Relaxed structures: P63/mmc C(0001) on P21/c XeF3(010)

15 cells of C(0001) on 2 of XeF3(010), with [2-750] along [101]; the film is strained by +1.5% and −3.1% in the plane and +0.0% along its normal. The learned potential PET-MAD placed the film on the substrate, for up to three pairs of terminations. DFT then relaxed up to 6 Å on each side of the interface, with the rest of the substrate held and the rest of the film rigid, and the same atoms of each slab alone.

The interface (C120F60Xe20), relaxed in r2SCAN+rVV10:
200
Lattice="5.8999 6.255 0 -6.4134 6.255 0 0 0 44.8" pbc="T T F"
F 1.812 2.01 7.212
F 1.555 8.265 7.212
F -0.013 4.451 7.776
F -2.079 6.302 7.839
F 4.078 6.302 7.839
F -0.269 10.706 7.776
Xe 2.843 3.123 8.545
Xe 2.586 9.378 8.545
Xe -0.265 6.223 8.615
Xe -0.522 12.479 8.615
F -0.327 1.748 9.408
F -4.586 6.258 9.379
F 1.571 6.258 9.379
F -0.584 8.003 9.408
F -2.282 4.239 9.884
F 3.875 4.239 9.884
F 0.787 4.193 10.862
F 0.53 10.448 10.862
F -3.601 8.042 11.52
F 2.556 8.042 11.52
F -1.49 6.24 11.588
F 4.667 6.24 11.588
Xe -0.152 3.106 12.29
Xe -3.352 6.233 12.271
Xe 2.805 6.233 12.271
Xe -0.409 9.361 12.29
F -3.105 4.428 13.032
F 3.051 4.427 13.032
F -5.207 6.224 12.959
F 0.95 6.224 12.959
F -1.088 2.015 13.719
F -1.344 8.27 13.719
F -4.423 8.27 14.546
F 1.734 8.27 14.546
F -0.027 4.427 15.233
F -0.284 10.682 15.233
F -2.128 6.224 15.307
F 4.029 6.224 15.307
Xe 0 0 15.936
Xe -3.207 3.128 15.936
Xe 2.95 3.128 15.936
Xe -0.257 6.255 15.936
F -0.23 1.828 16.639
F -4.542 6.286 16.566
F 1.615 6.286 16.566
F -0.487 8.083 16.639
F -2.247 4.24 17.326
F 3.909 4.24 17.326
F 0.831 4.24 18.153
F 0.574 10.495 18.153
F -3.565 8.083 18.84
F 2.592 8.083 18.84
F -1.464 6.286 18.913
F 4.693 6.286 18.913
Xe -0.111 3.142 19.549
Xe -3.325 6.272 19.549
Xe 2.834 6.268 19.55
Xe -0.368 9.406 19.555
F -5.178 6.247 20.194
F 0.981 6.25 20.199
F -3.102 4.46 20.279
F 3.058 4.458 20.279
F -1.063 2.039 20.944
F -1.326 8.308 20.956
F 1.714 8.219 21.925
F -4.472 8.245 21.951
F -2.083 6.269 22.544
F -0.215 10.755 22.529
F 0.021 4.509 22.553
F 4.08 6.274 22.568
Xe -3.136 3.107 23.206
Xe -3.382 9.365 23.221
Xe 0.019 0.033 23.281
Xe -0.254 6.307 23.284
F -0.209 1.826 24.047
F -4.568 6.198 23.995
F 1.551 6.219 24.049
F -0.463 8.108 24.037
F -2.076 4.23 24.47
F -2.307 10.492 24.469
C 0.224 1.289 27.114
C -2.303 2.688 27.116
C 0.158 2.687 27.121
C -1.093 3.376 27.129
C 1.369 3.374 27.126
C -3.622 4.771 27.127
C -1.159 4.773 27.135
C 1.305 4.771 27.122
C 3.766 4.773 27.143
C -4.875 5.457 27.116
C -2.413 5.458 27.141
C 0.052 5.459 27.119
C 2.514 5.46 27.123
C 4.975 5.46 27.119
C -4.938 6.855 27.118
C -2.476 6.856 27.129
C -0.014 6.857 27.107
C 2.451 6.857 27.102
C 4.913 6.857 27.112
C -3.729 7.544 27.123
C -1.266 7.546 27.116
C 1.197 7.542 27.097
C 3.661 7.546 27.106
C -3.791 8.942 27.134
C -1.331 8.943 27.124
C 1.133 8.94 27.099
C -2.582 9.631 27.145
C -0.12 9.628 27.11
C 2.343 9.629 27.113
C -0.186 11.026 27.112
C -0.981 1.969 30.482
C 1.481 1.968 30.484
C -2.233 2.657 30.481
C 0.229 2.656 30.484
C -2.298 4.054 30.482
C 0.165 4.053 30.485
C 2.628 4.053 30.485
C -3.551 4.74 30.481
C -1.087 4.742 30.483
C 1.376 4.741 30.484
C 3.838 4.742 30.484
C -6.076 6.139 30.482
C -3.613 6.137 30.482
C -1.152 6.139 30.483
C 1.31 6.138 30.483
C 3.774 6.139 30.482
C -4.865 6.826 30.482
C -2.404 6.828 30.483
C 0.058 6.826 30.482
C 2.521 6.825 30.481
C 4.985 6.827 30.481
C -2.468 8.225 30.485
C -0.006 8.224 30.482
C 2.457 8.222 30.48
C -3.721 8.911 30.485
C -1.257 8.912 30.484
C 1.205 8.911 30.48
C -1.324 10.309 30.483
C 1.138 10.308 30.481
C -0.113 10.997 30.482
C 0.156 1.36 33.791
C -2.372 2.754 33.79
C 0.091 2.754 33.79
C 2.553 2.754 33.79
C -1.161 3.445 33.791
C 1.301 3.445 33.791
C -3.689 4.839 33.79
C -1.226 4.839 33.79
C 1.236 4.839 33.79
C 3.699 4.839 33.79
C -4.941 5.53 33.791
C -2.478 5.53 33.791
C -0.015 5.53 33.791
C 2.447 5.53 33.791
C 4.91 5.53 33.791
C -5.006 6.924 33.79
C -2.543 6.924 33.79
C -0.08 6.924 33.79
C 2.382 6.924 33.79
C 4.845 6.924 33.79
C -3.795 7.615 33.791
C -1.332 7.615 33.791
C 1.13 7.615 33.791
C 3.593 7.615 33.791
C -1.397 9.009 33.79
C 1.065 9.009 33.79
C -2.649 9.7 33.791
C -0.187 9.7 33.791
C 2.276 9.7 33.791
C -0.252 11.094 33.79
C -1.143 2.109 37.331
C 1.319 2.109 37.331
C -2.395 2.8 37.332
C 0.068 2.8 37.332
C 2.53 2.8 37.332
C -2.46 4.194 37.331
C 0.002 4.194 37.331
C 2.465 4.194 37.331
C -3.712 4.885 37.332
C -1.249 4.885 37.332
C 1.213 4.885 37.332
C 3.676 4.885 37.332
C -6.24 6.279 37.331
C -3.777 6.279 37.331
C -1.314 6.279 37.331
C 1.148 6.279 37.331
C 3.611 6.279 37.331
C -5.029 6.97 37.332
C -2.566 6.97 37.332
C -0.104 6.97 37.332
C 2.359 6.97 37.332
C 4.822 6.97 37.332
C -2.631 8.364 37.331
C -0.169 8.364 37.331
C 2.294 8.364 37.331
C -1.421 9.055 37.332
C 1.042 9.055 37.332
C -1.486 10.449 37.331
C 0.977 10.449 37.331
C -0.275 11.14 37.332

The strained slab of P63/mmc C(0001) alone (C120), relaxed in r2SCAN+rVV10:
120
Lattice="5.8999 6.255 0 -6.4134 6.255 0 0 0 24" pbc="T T F"
C 0.232 1.306 7.022
C -2.297 2.701 7.026
C 0.167 2.702 7.027
C -1.086 3.388 7.028
C 1.377 3.389 7.026
C -3.614 4.788 7.027
C -1.15 4.785 7.025
C 1.311 4.787 7.029
C 3.776 4.785 7.025
C -4.867 5.474 7.029
C -2.402 5.474 7.025
C 0.058 5.475 7.024
C 2.523 5.472 7.027
C 4.985 5.476 7.024
C -4.93 6.87 7.027
C -2.467 6.871 7.028
C -0.006 6.872 7.026
C 2.458 6.87 7.027
C 4.921 6.874 7.029
C -3.721 7.558 7.025
C -1.258 7.561 7.027
C 1.205 7.558 7.025
C 3.667 7.559 7.027
C -3.785 8.954 7.025
C -1.321 8.959 7.029
C 1.141 8.955 7.026
C -2.576 9.642 7.026
C -0.111 9.645 7.027
C 2.35 9.645 7.024
C -0.176 11.043 7.025
C -0.967 1.927 10.381
C 1.494 1.928 10.384
C -2.218 2.619 10.379
C 0.242 2.618 10.383
C -2.281 4.016 10.385
C 0.182 4.016 10.38
C 2.643 4.015 10.381
C -3.534 4.704 10.382
C -1.07 4.705 10.381
C 1.393 4.703 10.382
C 3.854 4.699 10.379
C -6.06 6.098 10.383
C -3.594 6.101 10.379
C -1.135 6.1 10.381
C 1.324 6.098 10.384
C 3.786 6.096 10.379
C -4.848 6.786 10.379
C -2.385 6.789 10.382
C 0.072 6.787 10.379
C 2.535 6.787 10.383
C 4.998 6.784 10.381
C -2.454 8.186 10.382
C 0.013 8.184 10.382
C 2.473 8.184 10.382
C -3.708 8.874 10.38
C -1.241 8.871 10.382
C 1.222 8.874 10.38
C -1.308 10.267 10.382
C 1.155 10.27 10.379
C -0.099 10.955 10.382
C 0.303 1.259 13.743
C -2.225 2.653 13.743
C 0.238 2.653 13.743
C -1.014 3.344 13.743
C 1.448 3.344 13.743
C -3.542 4.738 13.743
C -1.079 4.738 13.743
C 1.384 4.738 13.743
C 3.846 4.738 13.743
C -4.794 5.429 13.743
C -2.331 5.429 13.743
C 0.132 5.429 13.743
C 2.594 5.429 13.743
C 5.057 5.429 13.743
C -4.859 6.823 13.743
C -2.396 6.823 13.743
C 0.067 6.823 13.743
C 2.529 6.823 13.743
C 4.992 6.823 13.743
C -3.648 7.514 13.743
C -1.185 7.514 13.743
C 1.277 7.514 13.743
C 3.74 7.514 13.743
C -3.713 8.908 13.743
C -1.25 8.908 13.743
C 1.212 8.908 13.743
C -2.502 9.599 13.743
C -0.04 9.599 13.743
C 2.423 9.599 13.743
C -0.104 10.993 13.743
C -0.996 2.007 17.284
C 1.466 2.007 17.284
C -2.248 2.698 17.284
C 0.215 2.698 17.284
C -2.313 4.092 17.284
C 0.15 4.092 17.284
C 2.612 4.092 17.284
C -3.565 4.783 17.284
C -1.102 4.783 17.284
C 1.36 4.783 17.284
C 3.823 4.783 17.284
C -6.093 6.177 17.284
C -3.63 6.177 17.284
C -1.167 6.177 17.284
C 1.295 6.177 17.284
C 3.758 6.177 17.284
C -4.882 6.868 17.284
C -2.419 6.868 17.284
C 0.043 6.868 17.284
C 2.506 6.868 17.284
C 4.969 6.868 17.284
C -2.484 8.262 17.284
C -0.022 8.262 17.284
C 2.441 8.262 17.284
C -3.736 8.953 17.284
C -1.273 8.953 17.284
C 1.189 8.953 17.284
C -1.339 10.347 17.284
C 1.124 10.347 17.284
C -0.128 11.038 17.284
